Relaxed point defects in Ca4SiGe (Pmc21)

Each is one defect in a periodic cell, named by the atoms that it adds and removes. Nearby atoms may have rearranged, and its site needn't be the most stable one. Unless it was free, the lattice is the bulk crystal's, which may come from another functional.

Si in place of one Ca atom (Ca31Ge8Si9, charge -4), relaxed in r2SCAN+rVV10:
48
Lattice="0 8.9841 -7.5881 0 -8.9841 -7.5881 -9.6238 0 -7.5881" pbc="T T T"
Ca -7.424 -0.768 -19.034
Ca -9.611 1.57 -17.305
Ge -7.252 3.324 -17.115
Si -4.948 -1.214 -17.003
Ca -7.303 -2.999 -16.117
Ca -2.668 0.848 -15.525
Ca -7.092 0.619 -15.299
Ca -4.758 4.026 -15.191
Ca -4.724 -1.469 -13.898
Ge -2.328 -3.104 -13.47
Ge -7.347 5.932 -13.514
Si -9.594 1.428 -13.376
Si -4.803 1.489 -13.399
Ge -7.126 -3.028 -13.113
Ca -7.488 -6.037 -12.748
Ca -7.235 3.05 -12.747
Ca -2.237 2.844 -12.55
Si -0.037 0.915 -12.444
Ca -7.197 -0.413 -11.559
Ca -0.057 -3.747 -11.363
Ca -2.217 -0.864 -11.27
Ca -4.934 5.204 -11.297
Ca -4.666 -3.765 -11.205
Ca -5.042 -7.325 -10.461
Ca -4.691 1.668 -10.406
Ge -2.665 -5.755 -9.911
Ge -7.041 3.326 -9.809
Si -4.843 -1.144 -9.522
Ge -2.407 3.243 -9.411
Si -0.04 -1.452 -9.183
Ca -7.247 -2.78 -9
Ca -2.472 6.158 -8.945
Ca -1.03 -4.275 -7.901
Ca -7.069 0.818 -7.92
Ca -2.513 0.418 -7.802
Ca -4.784 3.899 -7.514
Ca -0.004 4.104 -7.461
Si -0.097 -6.985 -6.963
Ca -0.067 7.761 -6.749
Ca -4.878 -1.56 -6.526
Ca -0.027 -1.48 -6.157
Si -4.887 1.345 -5.821
Ge -2.529 -3.101 -5.506
Ca -2.418 2.938 -5.221
Ca -2.553 -0.474 -3.948
Ca -0.039 -3.897 -3.65
Ca -0.023 1.766 -2.419
Si -0.073 -1.252 -2.181

Si in place of one Ca atom (Ca31Ge8Si9, charge +1, atomic moments summing to 0.3 μB), loosely relaxed in r2SCAN+rVV10:
48
Lattice="0 8.9841 -7.5881 0 -8.9841 -7.5881 -9.6238 0 -7.5881" pbc="T T T"
Ca -7.225 -0.64 -19.115
Ca -9.586 1.585 -17.793
Si -4.802 -1.32 -17.079
Ge -7.227 3.387 -17.124
Ca -7.221 -2.931 -16.343
Ca -7.217 0.656 -15.317
Ca -2.496 0.696 -15.235
Ca -9.488 3.956 -15.063
Ca -4.958 3.95 -15.042
Ca -4.829 -1.599 -14.013
Ca -9.604 7.397 -13.99
Ge -7.218 5.729 -13.517
Ge -7.216 -3.233 -13.362
Ge -2.408 -3.146 -13.305
Si -0.024 1.269 -13.261
Si -4.799 1.299 -13.22
Ca -7.225 -6.146 -12.632
Ca -7.232 2.832 -12.506
Ca -2.383 2.978 -12.536
Ca -2.339 -0.599 -11.606
Ca -7.232 -0.751 -11.489
Ca -0.059 -3.896 -11.229
Ca -4.773 5.109 -11.247
Ca -9.363 -3.859 -11.128
Ca -5.087 -3.844 -11.12
Ca -4.861 -7.389 -10.209
Ca -4.827 1.522 -10.174
Ge -2.419 -5.821 -9.492
Si -0.028 -1.35 -9.49
Ge -2.407 3.149 -9.489
Ge -7.245 3.176 -9.523
Si -9.298 -1.499 -9.316
Si -5.157 -1.446 -9.336
Ca -2.454 -2.937 -8.793
Ca -2.377 6.04 -8.778
Si -7.22 -2.738 -8.592
Ca -7.223 0.55 -7.763
Ca -2.338 0.682 -7.656
Ca -0.022 -5.141 -7.443
Ca -4.813 3.839 -7.432
Ca -4.857 -1.584 -6.425
Ca 0 -1.604 -6.434
Ge -2.423 -3.147 -5.728
Si -4.788 1.267 -5.669
Si -0.017 1.289 -5.63
Ca -2.436 2.976 -4.955
Ca -2.513 -0.605 -4.042
Ca -0.021 1.494 -2.581

Si in place of one Ca atom (Ca31Ge8Si9, charge -3, atomic moments summing to 0.4 μB), relaxed in r2SCAN+rVV10:
48
Lattice="0 8.9841 -7.5881 0 -8.9841 -7.5881 -9.6238 0 -7.5881" pbc="T T T"
Ca -7.396 -0.76 -19.037
Ge -7.28 3.294 -17.131
Si -4.942 -1.21 -16.999
Ca -7.301 -2.977 -16.129
Ca -2.687 0.82 -15.533
Ca -7.101 0.625 -15.301
Ca -4.771 4.02 -15.179
Ca -4.733 -1.474 -13.896
Ge -2.318 -3.087 -13.454
Ge -7.327 5.915 -13.507
Si -9.599 1.429 -13.37
Si -4.8 1.489 -13.376
Ge -7.127 -3.032 -13.127
Ca -7.425 -5.993 -12.776
Ca -7.236 3.045 -12.73
Ca -2.258 2.881 -12.556
Si -0.022 0.975 -12.498
Ca -7.198 -0.426 -11.559
Ca -0.052 -3.749 -11.352
Ca -2.229 -0.837 -11.275
Ca -4.919 5.207 -11.284
Ca -4.64 -3.752 -11.194
Ca -5.038 -7.33 -10.454
Ca -4.705 1.662 -10.378
Ge -2.662 -5.771 -9.888
Ge -7.09 3.314 -9.756
Ca -0.007 1.57 -9.724
Si -4.843 -1.152 -9.519
Ge -2.419 3.245 -9.42
Si -0.041 -1.432 -9.214
Ca -7.246 -2.797 -9.009
Ca -2.465 6.163 -8.931
Ca -1.051 -4.236 -7.924
Ca -7.062 0.755 -7.937
Ca -2.521 0.42 -7.794
Ca -4.775 3.91 -7.514
Ca -0.014 4.096 -7.456
Si -0.106 -6.996 -7
Ca -0.04 7.72 -6.733
Ca -4.867 -1.571 -6.523
Ca -0.024 -1.478 -6.166
Si -4.893 1.344 -5.822
Ge -2.521 -3.099 -5.508
Ca -2.424 2.942 -5.21
Ca -2.547 -0.478 -3.948
Ca -0.041 -3.898 -3.64
Ca -0.027 1.747 -2.454
Si -0.067 -1.252 -2.158

Ca in place of one Ge atom (Ca33Ge7Si8, charge +2, atomic moments summing to 0.5 μB), relaxed in r2SCAN+rVV10:
48
Lattice="0 8.9841 -7.5881 0 -8.9841 -7.5881 -9.6238 0 -7.5881" pbc="T T T"
Ca -7.233 -0.782 -19.105
Ca -9.607 -3.788 -18.814
Ca -9.567 1.575 -17.939
Ge -7.224 3.335 -17.458
Si -4.872 -1.265 -16.95
Si -9.581 -1.262 -16.942
Ca -7.223 -2.944 -16.155
Ca -7.218 0.671 -15.338
Ca -2.62 0.694 -15.325
Ca -9.59 3.882 -15.071
Ca -4.856 3.885 -15.068
Ca -9.62 7.407 -14.206
Ca -4.817 -1.541 -13.855
Ge -2.305 -3.208 -13.352
Si -0.111 1.197 -13.359
Ge -7.219 5.84 -13.399
Si -9.518 1.398 -13.246
Si -4.903 1.392 -13.25
Ca -7.214 -6.297 -12.862
Ca -2.508 2.869 -12.63
Ca -7.218 3.085 -12.505
Ca -7.226 -3.25 -12.003
Ca -2.285 -0.677 -11.583
Ca -7.212 -0.05 -11.562
Ca -0.522 4.929 -11.15
Ca -4.835 5.199 -11.228
Ca -4.282 -4.031 -11.144
Ca -4.875 -7.41 -10.351
Ca -4.722 1.577 -10.156
Si -9.54 -1.428 -9.799
Si -4.898 -1.414 -9.751
Ge -2.454 -5.787 -9.511
Ge -2.371 3.19 -9.516
Ge -7.22 3.161 -9.431
Ca -7.217 -2.928 -8.768
Ca -2.351 -2.862 -8.708
Ca -2.453 6.121 -8.729
Ca -7.196 0.545 -7.849
Ca -2.208 0.685 -7.749
Ca -0.141 -5.203 -7.419
Ca -4.662 3.787 -7.43
Ca -4.82 -1.578 -6.589
Ca -0.009 -1.529 -6.249
Si -4.69 1.207 -5.775
Ge -2.5 -3.202 -5.749
Ca -2.309 2.861 -5.037
Ca -2.536 -0.67 -3.99
Ca -0.086 1.572 -2.556

Ca in place of one Ge atom (Ca33Ge7Si8, charge +4), relaxed in r2SCAN+rVV10:
48
Lattice="0 8.9841 -7.5881 0 -8.9841 -7.5881 -9.6238 0 -7.5881" pbc="T T T"
Ca -7.22 -0.715 -19.12
Ca -9.582 1.552 -17.967
Ge -7.227 3.347 -17.453
Si -9.59 -1.265 -16.96
Si -4.85 -1.264 -16.958
Ca -7.213 -2.95 -16.335
Ca -7.221 0.736 -15.39
Ca -2.642 0.688 -15.329
Ca -4.835 3.864 -15.082
Ca -9.617 -1.526 -13.894
Ca -4.819 -1.538 -13.904
Si -0.095 1.257 -13.386
Ge -2.373 -3.24 -13.35
Ge -7.217 5.873 -13.276
Si -9.504 1.355 -13.231
Si -4.932 1.356 -13.245
Ca -7.217 -6.265 -12.863
Ca -2.521 2.84 -12.643
Ca -7.226 3.104 -12.486
Ca -7.217 -3.103 -11.575
Ca -2.359 -0.675 -11.573
Ca -7.222 0.043 -11.5
Ca -0.024 -3.806 -11.22
Ca -4.789 5.187 -11.23
Ca -4.261 -4.073 -11.1
Ca -0.545 4.892 -11.108
Ca -4.861 -7.427 -10.369
Ca -4.717 1.555 -10.128
Si -9.496 -1.473 -9.772
Si -4.959 -1.463 -9.757
Ge -2.46 -5.799 -9.504
Ge -2.366 3.171 -9.525
Ge -7.219 3.137 -9.415
Ca -2.366 -2.844 -8.715
Ca -2.442 6.132 -8.723
Ca -7.224 -2.947 -8.562
Ca -7.189 0.535 -7.819
Ca -2.186 0.685 -7.743
Ca -0.177 -5.195 -7.496
Ca -4.627 3.77 -7.504
Ca -0.002 3.849 -7.49
Ca -0.029 7.428 -6.553
Ca -4.781 -1.568 -6.535
Ge -2.418 -3.208 -5.759
Si -4.708 1.246 -5.787
Ca -2.302 2.832 -5.021
Ca -2.453 -0.671 -3.98
Ca -0.094 1.547 -2.498

Ca in place of one Ge atom (Ca33Ge7Si8, charge +3, atomic moments summing to 0.3 μB), relaxed in r2SCAN+rVV10:
48
Lattice="0 8.9841 -7.5881 0 -8.9841 -7.5881 -9.6238 0 -7.5881" pbc="T T T"
Ca -7.212 -0.729 -19.114
Ca -9.579 1.556 -17.954
Ge -7.23 3.335 -17.435
Si -9.584 -1.266 -16.955
Si -4.868 -1.272 -16.93
Ca -7.226 -2.963 -16.265
Ca -7.216 0.708 -15.358
Ca -2.653 0.67 -15.31
Ca -4.833 3.865 -15.082
Ca -9.617 -1.526 -13.87
Ca -4.864 -1.579 -13.839
Si -0.087 1.259 -13.371
Ge -2.326 -3.211 -13.338
Ge -7.206 5.871 -13.306
Si -9.517 1.386 -13.231
Si -4.909 1.363 -13.242
Ca -7.191 -6.249 -12.859
Ca -2.513 2.855 -12.644
Ca -7.215 3.103 -12.503
Ca -7.218 -3.134 -11.703
Ca -2.352 -0.671 -11.585
Ca -7.231 0.027 -11.53
Ca -4.281 -4.079 -11.151
Ca -0.001 -3.791 -11.236
Ca -4.8 5.197 -11.226
Ca -0.539 4.905 -11.132
Ca -4.864 -7.43 -10.355
Ca -4.722 1.56 -10.137
Si -9.51 -1.465 -9.772
Si -4.953 -1.461 -9.776
Ge -2.464 -5.802 -9.502
Ge -2.372 3.186 -9.521
Ge -7.221 3.141 -9.426
Ca -2.363 -2.851 -8.731
Ca -2.449 6.132 -8.699
Ca -7.224 -2.949 -8.618
Ca -7.19 0.542 -7.824
Ca -2.189 0.687 -7.732
Ca -0.167 -5.189 -7.468
Ca -4.642 3.768 -7.458
Ca -0.001 3.872 -7.475
Ca -4.79 -1.577 -6.559
Ca -0.002 7.433 -6.555
Ge -2.442 -3.205 -5.768
Si -4.692 1.22 -5.772
Ca -2.3 2.849 -5.022
Ca -2.474 -0.678 -3.983
Ca -0.096 1.553 -2.509

Ca in place of one Ge atom (Ca33Ge7Si8, charge +1, atomic moments summing to 0.3 μB), relaxed in r2SCAN+rVV10:
48
Lattice="0 8.9841 -7.5881 0 -8.9841 -7.5881 -9.6238 0 -7.5881" pbc="T T T"
Ca -7.234 -0.804 -19.084
Ca -9.6 -3.802 -18.806
Ca -9.571 1.577 -17.917
Ge -7.228 3.335 -17.446
Si -9.584 -1.269 -16.954
Si -4.871 -1.265 -16.968
Ca -7.225 -2.948 -16.093
Ca -7.22 0.624 -15.32
Ca -2.6 0.683 -15.326
Ca -9.594 3.897 -15.066
Ca -4.859 3.895 -15.068
Ca -9.611 7.412 -14.203
Ca -9.61 -1.52 -13.833
Ca -4.846 -1.525 -13.85
Ge -7.221 5.836 -13.422
Ge -2.294 -3.193 -13.342
Si -0.12 1.19 -13.343
Si -9.539 1.416 -13.262
Si -4.879 1.414 -13.262
Ca -7.212 -6.341 -12.83
Ca -2.488 2.89 -12.627
Ca -7.22 3.072 -12.531
Ca -7.224 -3.298 -12.172
Ca -2.28 -0.669 -11.585
Ca -7.209 -0.089 -11.574
Ca -4.846 5.188 -11.221
Ca -4.286 -3.993 -11.137
Ca -0.502 4.952 -11.129
Ca -4.878 -7.405 -10.336
Ca -4.727 1.585 -10.184
Si -9.574 -1.403 -9.756
Si -4.855 -1.381 -9.698
Ge -2.447 -5.784 -9.51
Ge -7.219 3.147 -9.474
Ge -2.382 3.2 -9.507
Ca -7.211 -2.913 -8.821
Ca -2.334 -2.865 -8.686
Ca -2.473 6.122 -8.711
Ca -7.189 0.545 -7.873
Ca -2.241 0.667 -7.754
Ca -0.091 -5.216 -7.41
Ca -4.717 3.785 -7.412
Ca -4.824 -1.582 -6.577
Si -4.687 1.197 -5.765
Ge -2.496 -3.191 -5.734
Ca -2.328 2.874 -5.043
Ca -2.547 -0.669 -3.984
Ca -0.077 1.579 -2.591

Ca in place of one Si atom (Ca33Ge8Si7, charge +2, atomic moments summing to 0.6 μB), loosely relaxed in r2SCAN+rVV10:
48
Lattice="0 8.9841 -7.5881 0 -8.9841 -7.5881 -9.6238 0 -7.5881" pbc="T T T"
Ca -7.233 -0.69 -19.132
Ca -9.617 -3.703 -18.844
Ge -7.319 3.092 -17.116
Si -4.913 -1.285 -17.015
Ca -7.227 -2.914 -16.179
Ca -7.248 0.589 -15.298
Ca -2.558 0.692 -15.345
Ca -5.007 3.803 -15.022
Ca -4.767 -1.633 -14.058
Ge -2.346 -3.225 -13.409
Ge -7.268 5.76 -13.418
Si -4.847 1.292 -13.259
Si 0 1.335 -13.338
Ge -7.298 -3.069 -12.993
Si -9.618 1.148 -12.907
Ca -7.132 -6.07 -12.641
Ca -2.498 2.913 -12.627
Ca -7.274 2.912 -12.427
Ca -6.697 -0.437 -11.624
Ca -2.395 -0.694 -11.542
Ca -4.688 -3.811 -11.2
Ca -0.002 4.543 -11.215
Ca -4.935 5.176 -11.193
Ca -9.62 -1.237 -10.772
Ca 0 1.405 -10.27
Ca -4.909 -7.359 -10.162
Ca -4.715 1.622 -10.156
Ge -2.318 3.097 -9.526
Ge -2.533 -5.711 -9.416
Si -4.722 -1.285 -9.438
Si -0.005 -1.346 -9.379
Ge -7.11 3.285 -9.414
Ca -7.215 -2.959 -8.939
Ca -2.403 6.031 -8.925
Ca -2.404 -2.919 -8.61
Ca -7.076 0.695 -7.768
Ca -2.369 0.591 -7.709
Ca -4.609 3.793 -7.445
Ca -0.003 3.815 -7.443
Ca -0.022 -5.05 -7.344
Ca -0.002 7.441 -6.63
Ca -4.867 -1.633 -6.485
Ca -0.002 -1.567 -6.429
Si -4.767 1.287 -5.676
Ge -2.324 -3.078 -5.442
Ca -2.345 2.911 -4.847
Ca -2.937 -0.455 -4.045
Ca -0.006 1.799 -2.336

Ca in place of one Si atom (Ca33Ge8Si7, charge +3, atomic moments summing to 0.3 μB), relaxed in r2SCAN+rVV10:
48
Lattice="0 8.9841 -7.5881 0 -8.9841 -7.5881 -9.6238 0 -7.5881" pbc="T T T"
Ca -7.214 -0.687 -19.114
Ca -9.611 4.47 -18.823
Ge -7.322 3.102 -17.119
Si -4.895 -1.281 -17.015
Ca -7.219 -2.942 -16.228
Ca -7.215 0.606 -15.29
Ca -2.581 0.715 -15.302
Ca -5.019 3.796 -15.026
Ca -4.772 -1.64 -14.073
Ca -9.62 -1.548 -14.149
Ca -9.615 7.457 -14.084
Ge -2.351 -3.217 -13.417
Ge -7.26 5.757 -13.391
Si 0 1.355 -13.329
Si -4.847 1.298 -13.239
Ge -7.326 -3.031 -13.008
Si -9.614 1.146 -12.915
Ca -7.125 -6.049 -12.672
Ca -2.497 2.927 -12.632
Ca -7.264 2.93 -12.407
Ca -6.68 -0.412 -11.634
Ca -2.428 -0.688 -11.533
Ca -4.747 -3.806 -11.192
Ca -0.009 -3.756 -11.238
Ca -4.866 5.172 -11.181
Ca -0.003 1.388 -10.259
Ca -4.916 -7.345 -10.162
Ca -4.71 1.635 -10.128
Si -0.016 -1.376 -9.456
Ge -2.314 3.124 -9.519
Ge -2.526 -5.721 -9.408
Si -4.779 -1.285 -9.408
Ge -7.132 3.226 -9.398
Ca -7.229 -2.968 -8.893
Ca -2.357 6.068 -8.929
Ca -2.431 -2.917 -8.63
Ca -2.392 0.613 -7.681
Ca -7.059 0.689 -7.713
Ca -0.027 -5.046 -7.355
Ca -4.578 3.814 -7.45
Ca -0.003 3.773 -7.408
Ca -4.859 -1.64 -6.452
Si -4.762 1.3 -5.672
Ge -2.276 -3.037 -5.416
Ca -2.358 2.93 -4.832
Ca -2.941 -0.413 -4.029
Ca -0.001 -1.345 -3.462
Ca -0.025 1.753 -2.323

Ca in place of one Si atom (Ca33Ge8Si7, charge +1, atomic moments summing to 0.3 μB), loosely relaxed in r2SCAN+rVV10:
48
Lattice="0 8.9841 -7.5881 0 -8.9841 -7.5881 -9.6238 0 -7.5881" pbc="T T T"
Si -9.623 1.346 -20.889
Ca -7.245 -0.679 -19.138
Ca -9.623 4.591 -18.787
Ge -7.306 3.069 -17.102
Si -4.929 -1.3 -17.037
Ca -7.237 -2.923 -16.193
Ca -2.497 0.702 -15.358
Ca -7.25 0.58 -15.301
Ca -4.978 3.802 -15.02
Ca -4.745 -1.63 -14.092
Ge -2.356 -3.227 -13.399
Ge -7.263 5.761 -13.402
Si -4.833 1.278 -13.263
Ge -7.255 -3.091 -13.047
Si -9.619 1.14 -12.911
Ca -7.142 -6.076 -12.608
Ca -2.486 2.904 -12.597
Ca -7.28 2.904 -12.451
Ca -6.707 -0.465 -11.647
Ca -2.387 -0.688 -11.549
Ca -0.001 -3.674 -11.282
Ca -4.679 -3.816 -11.199
Ca -4.937 5.16 -11.181
Ca -9.607 -1.182 -10.603
Ca -0.003 1.418 -10.253
Ca -4.89 -7.37 -10.157
Ca -4.733 1.603 -10.153
Ge -2.339 3.078 -9.515
Ge -2.536 -5.691 -9.427
Si -4.733 -1.295 -9.444
Si -0.007 -1.337 -9.354
Ge -7.107 3.282 -9.432
Ca -7.241 -2.98 -8.937
Ca -2.364 6.024 -8.948
Ca -2.402 -2.908 -8.617
Ca -7.118 0.71 -7.772
Ca -2.367 0.584 -7.705
Ca -4.622 3.807 -7.451
Ca -0.007 3.862 -7.453
Ca -0.023 -5.048 -7.316
Ca -0.003 7.438 -6.691
Ca -4.885 -1.623 -6.494
Ca -0.007 -1.586 -6.376
Si -4.772 1.289 -5.678
Ge -2.368 -3.11 -5.49
Ca -2.344 2.907 -4.863
Ca -2.922 -0.484 -4.054
Ca -0.018 1.84 -2.361

One Si vacancy (Ca64Ge16Si15, charge +2), relaxed in r2SCAN+rVV10:
95
Lattice="0 0 15.1763 -9.6238 8.9841 7.5881 -9.6238 -8.9841 7.5881" pbc="T T T"
Ca -2.405 -0.649 3.654
Ca -4.82 -3.85 3.944
Ca -4.802 1.576 4.981
Si -4.812 -1.321 5.702
Ca -7.224 -2.914 6.425
Ca -7.215 6.062 6.424
Ca -7.229 0.628 7.428
Ca -2.382 0.634 7.446
Ca -9.623 -5.152 7.728
Ca -9.623 3.815 7.746
Ca -4.82 3.837 7.74
Ca -4.782 -1.585 8.712
Ca -9.622 -1.574 8.752
Ca -9.623 7.404 8.777
Si -9.624 -7.66 9.517
Ge -12.023 -3.159 9.491
Ge -7.224 -3.16 9.493
Si -4.818 1.293 9.507
Ge -7.215 5.788 9.467
Si -9.622 1.251 9.624
Ca -12.039 -6.074 10.202
Ca -7.207 -6.074 10.202
Ca -12.02 2.914 10.228
Ca -7.225 2.915 10.229
Ca -12.19 -0.554 11.104
Ca -7.054 -0.554 11.102
Ca -2.403 -0.634 11.223
Ca -9.625 -3.953 11.446
Ca -14.426 -3.829 11.531
Ca -4.821 -3.83 11.531
Ca -9.624 5.11 11.537
Ca -9.624 -7.427 12.551
Ca -14.456 1.585 12.559
Ca -4.79 1.585 12.56
Ca -9.628 1.487 12.674
Ge -12.016 -5.789 13.256
Ge -7.23 -5.789 13.255
Si -14.402 -1.297 13.323
Si -4.844 -1.298 13.32
Ge -12.027 3.144 13.27
Ge -7.223 3.14 13.272
Si -9.624 7.659 13.3
Ca -12.011 -2.921 13.977
Ca -7.236 -2.92 13.974
Ca -12.026 6.045 13.986
Ca -7.223 6.042 13.986
Ca -16.852 0.64 15.041
Ca -2.392 0.639 15.041
Ca -12.177 0.694 15.128
Ca -7.068 0.693 15.13
Ca -9.623 -5.184 15.346
Ca -14.439 3.85 15.332
Ca -9.626 3.845 15.321
Ca -4.808 3.848 15.33
Ca -9.624 7.402 16.337
Ca -14.446 -1.589 16.362
Ca -4.801 -1.591 16.358
Ca -9.625 -1.565 16.458
Ge -12.012 -3.183 17.014
Ge -7.236 -3.183 17.011
Si -9.623 1.303 17.014
Ge -12.027 5.802 17.045
Ge -7.219 5.803 17.044
Si -9.623 -7.692 17.116
Si -14.442 1.308 17.128
Si -4.803 1.307 17.128
Ca -12.03 -6.073 17.792
Ca -7.215 -6.073 17.791
Ca -12.032 2.937 17.814
Ca -7.214 2.937 17.813
Ca -16.844 -0.649 18.831
Ca -12.063 -0.641 18.838
Ca -7.183 -0.641 18.836
Ca -14.426 -3.852 19.121
Ca -9.623 -3.864 19.136
Ca -9.623 5.164 19.131
Ca -9.623 -7.42 20.142
Ca -9.624 1.559 20.083
Ca -14.445 1.574 20.159
Ge -12.02 -5.792 20.848
Ge -7.224 -5.791 20.848
Ge -7.23 3.171 20.849
Si -14.436 -1.322 20.877
Si -9.623 -1.303 20.877
Ge -12.018 3.17 20.85
Si -9.624 7.679 20.914
Ca -12.023 -2.915 21.599
Ca -12.033 6.062 21.599
Ca -16.865 0.634 22.623
Ca -12.013 0.626 22.603
Ca -14.43 3.839 22.916
Ca -14.464 -1.585 23.887
Ge -12.031 5.787 24.642
Si -14.428 1.292 24.682
Ca -16.843 -0.634 26.399

One Ge vacancy (Ca64Ge15Si16, charge +2), relaxed in r2SCAN+rVV10:
95
Lattice="0 0 15.1763 -9.6238 8.9841 7.5881 -9.6238 -8.9841 7.5881" pbc="T T T"
Ca -2.412 -0.624 3.644
Ca -4.779 -3.836 3.929
Ca -4.81 1.581 4.965
Si -4.83 -1.304 5.75
Ge -7.217 -5.796 5.758
Ca -7.217 -2.92 6.3
Ca -7.217 6.075 6.42
Ca -2.398 0.642 7.439
Ca -7.216 0.684 7.418
Ca -9.6 3.845 7.731
Ca -4.832 3.844 7.732
Ca -9.598 -1.568 8.782
Ca -4.835 -1.568 8.779
Ca -9.617 7.435 8.77
Si -9.618 -7.637 9.492
Si -9.61 1.295 9.513
Si -4.823 1.295 9.512
Ge -7.217 5.82 9.466
Ca -7.213 -5.987 10.077
Ca -12.047 -6.077 10.197
Ca -12.019 2.918 10.188
Ca -7.216 2.933 10.207
Ca -12.016 -0.648 11.234
Ca -2.417 -0.649 11.234
Ca -7.216 -0.531 11.319
Ca -14.435 -3.845 11.542
Ca -9.621 5.155 11.524
Ca -9.775 -3.925 11.66
Ca -4.66 -3.924 11.66
Ca -9.613 -7.407 12.527
Ca -14.432 1.553 12.534
Ca -9.631 1.58 12.555
Ca -4.803 1.58 12.556
Ge -7.217 -5.743 13.137
Ge -12.019 3.181 13.225
Ge -12.022 -5.79 13.26
Si -14.436 -1.308 13.309
Si -9.615 -1.328 13.271
Si -4.818 -1.328 13.274
Ge -7.218 3.167 13.251
Si -9.627 7.694 13.299
Ca -12.057 -2.906 14.042
Ca -7.218 -2.914 14.009
Ca -12.02 6.085 13.982
Ca -7.217 6.077 13.982
Ca -16.837 0.629 15.03
Ca -12.025 0.631 15.023
Ca -7.217 0.649 15.038
Ca -2.407 0.632 15.025
Ca -14.289 3.79 15.226
Ca -9.612 -5.132 15.336
Ca -9.613 3.841 15.313
Ca -4.823 3.842 15.313
Ca -9.615 -1.575 16.332
Ca -4.819 -1.574 16.334
Ca -9.627 7.415 16.334
Ca -14.438 -1.552 16.357
Ge -12.066 5.794 17.03
Ge -7.216 5.804 17.029
Si -9.609 -7.666 17.096
Ge -12.028 -3.167 17.063
Ge -7.218 -3.185 17.068
Si -14.436 1.344 17.081
Si -9.616 1.297 17.096
Si -4.818 1.297 17.095
Ca -12.037 -6.069 17.777
Ca -12.009 2.907 17.786
Ca -7.217 2.928 17.791
Ca -7.216 -6.053 17.855
Ca -16.839 -0.604 18.818
Ca -12.021 -0.625 18.82
Ca -7.218 -0.612 18.807
Ca -14.435 -3.829 19.113
Ca -9.655 -3.836 19.107
Ca -9.623 5.139 19.131
Ca -9.626 -7.431 20.123
Ca -14.445 1.578 20.115
Ca -9.625 1.581 20.143
Ge -12.038 -5.802 20.814
Ge -12.035 3.196 20.849
Ge -7.217 3.198 20.826
Si -14.431 -1.29 20.888
Si -9.604 -1.304 20.928
Si -9.622 7.676 20.898
Ca -12.038 -2.897 21.575
Ca -12.001 6.079 21.632
Ca -12.032 0.641 22.616
Ca -16.84 0.666 22.609
Ca -9.767 -5.193 22.813
Ca -14.45 3.853 22.926
Ca -14.429 -1.568 23.923
Ge -11.991 -3.189 24.622
Si -14.447 1.319 24.681
Ge -12.028 5.819 24.652
Ca -16.841 -0.658 26.399

One Ca vacancy (Ca63Ge16Si16, charge -2), relaxed in r2SCAN+rVV10:
95
Lattice="0 0 15.1763 -9.6238 8.9841 7.5881 -9.6238 -8.9841 7.5881" pbc="T T T"
Ca -2.337 -0.574 3.572
Ca -4.876 -3.845 3.993
Ca -4.771 1.567 4.909
Ge -7.057 -5.812 5.635
Ge -7.196 3.161 5.676
Si -4.89 -1.334 5.75
Ca -7.198 6.062 6.378
Ca -7.396 -3.094 6.636
Ca -7.202 0.579 7.432
Ca -2.377 0.692 7.449
Ca -9.622 3.826 7.711
Ca -4.777 3.861 7.712
Ca -9.623 7.367 8.674
Ca -9.624 -1.579 8.845
Ca -4.773 -1.533 8.789
Ge -7.201 5.828 9.441
Si -9.622 -7.854 9.521
Si -9.623 1.342 9.507
Si -4.797 1.353 9.495
Ge -12.093 -3.023 9.629
Ge -7.154 -3.025 9.629
Ca -11.851 -5.962 9.892
Ca -7.392 -5.963 9.899
Ca -12.04 2.964 10.157
Ca -7.205 2.962 10.158
Ca -12.047 -0.558 11.248
Ca -7.198 -0.559 11.247
Ca -2.326 -0.537 11.27
Ca -14.387 -3.857 11.508
Ca -4.857 -3.855 11.509
Ca -9.623 5.168 11.526
Ca -9.624 -3.798 11.554
Ca -9.624 -7.372 12.478
Ca -14.381 1.57 12.531
Ca -9.623 1.604 12.535
Ca -4.865 1.57 12.535
Ge -12.011 -5.778 13.173
Ge -7.236 -5.779 13.176
Ge -11.997 3.219 13.233
Ge -7.25 3.221 13.234
Si -14.451 -1.284 13.331
Si -9.623 -1.252 13.311
Si -4.795 -1.284 13.334
Si -9.624 7.719 13.341
Ca -12.03 -2.884 13.947
Ca -7.217 -2.884 13.947
Ca -12.029 6.127 13.98
Ca -7.217 6.13 13.985
Ca -16.759 0.6 15.014
Ca -2.486 0.597 15.015
Ca -12.018 0.657 15.047
Ca -7.229 0.657 15.047
Ca -9.626 -5.119 15.327
Ca -14.337 3.871 15.291
Ca -9.625 3.892 15.328
Ca -4.91 3.875 15.29
Ca -9.624 -1.545 16.324
Ca -14.41 -1.558 16.374
Ca -4.837 -1.556 16.379
Ca -9.623 7.442 16.368
Ge -12.006 -3.175 17.007
Ge -7.243 -3.175 17.007
Si -9.624 1.333 17.105
Si -14.462 1.365 17.068
Si -4.785 1.37 17.065
Ge -12.012 5.805 17.054
Ge -7.236 5.806 17.058
Si -9.624 -7.644 17.195
Ca -12.016 -6.049 17.845
Ca -7.232 -6.048 17.843
Ca -12.033 2.913 17.824
Ca -7.215 2.913 17.822
Ca -16.908 -0.575 18.751
Ca -12.003 -0.701 18.918
Ca -7.247 -0.703 18.918
Ca -9.625 -3.818 19.107
Ca -9.624 5.149 19.107
Ca -14.372 -3.847 19.171
Ca -14.474 1.567 20.088
Ca -9.623 1.59 20.141
Ca -9.621 -7.187 20.526
Ge -12.186 -5.812 20.813
Si -14.358 -1.334 20.925
Si -9.624 -1.277 20.935
Ge -12.048 3.163 20.854
Si -9.624 7.698 20.853
Ca -12.048 6.062 21.557
Ca -11.855 -3.09 21.811
Ca -12.043 0.579 22.608
Ca -16.87 0.689 22.624
Ca -14.471 3.866 22.89
Ca -14.475 -1.533 23.962
Ge -12.045 5.83 24.618
Si -14.45 1.354 24.669
Ca -16.924 -0.536 26.45
